Relaxed crystal structures

Rb2TaNbO6 (P4mm), relaxed in r2SCAN:
{"group": "P4mm", "cell": {"a": 5.421, "c": 5.517}, "sites": [["Rb", "2c", 0.5, 0, 0], ["Nb", "1a", 0, 0, 0.4923], ["Ta", "1b", 0.5, 0.5, 0.4921], ["O", "1a", 0, 0, 0.8143], ["O", "1b", 0.5, 0.5, 0.8167], ["O", "4d", 0.2504, 0.2504, 0.404]]}

RbTiO2F (Pmm2), relaxed in r2SCAN:
{"group": "Pmm2", "cell": {"a": 3.502, "b": 4.037, "c": 5.606}, "sites": [["Rb", "1a", 0, 0, 0], ["Ti", "1d", 0.5, 0.5, 0.5021], ["O", "1d", 0.5, 0.5, 0.8039], ["O", "1b", 0, 0.5, 0.3767], ["F", "1c", 0.5, 0, 0.4508]]}

RbVO3 (P4mm), relaxed in r2SCAN:
{"group": "P4mm", "cell": {"a": 3.606, "c": 5.608}, "sites": [["Rb", "1a", 0, 0, 0], ["V", "1b", 0.5, 0.5, 0.488], ["O", "1b", 0.5, 0.5, 0.7793], ["O", "2c", 0.5, 0, 0.4034]]}

Rb2TaNbO6 (Pmm2), relaxed in r2SCAN:
{"group": "Pmm2", "cell": {"a": 7.667, "b": 3.833, "c": 5.519}, "sites": [["Rb", "2f", 0.2505, 0.5, 0], ["Nb", "1a", 0, 0, 0.4915], ["Ta", "1c", 0.5, 0, 0.4928], ["O", "1a", 0, 0, 0.8134], ["O", "1c", 0.5, 0, 0.8172], ["O", "2e", 0.2507, 0, 0.4039], ["O", "1b", 0, 0.5, 0.4015], ["O", "1d", 0.5, 0.5, 0.4061]]}

RbKNb2O6 (P4mm), relaxed in r2SCAN:
{"group": "P4mm", "cell": {"a": 3.985, "c": 8.442}, "sites": [["Rb", "1a", 0, 0, 0], ["K", "1a", 0, 0, 0.5035], ["Nb", "1b", 0.5, 0.5, 0.2666], ["Nb", "1b", 0.5, 0.5, 0.7583], ["O", "1b", 0.5, 0.5, 0.4817], ["O", "1b", 0.5, 0.5, 0.9751], ["O", "2c", 0.5, 0, 0.2425], ["O", "2c", 0.5, 0, 0.7317]]}
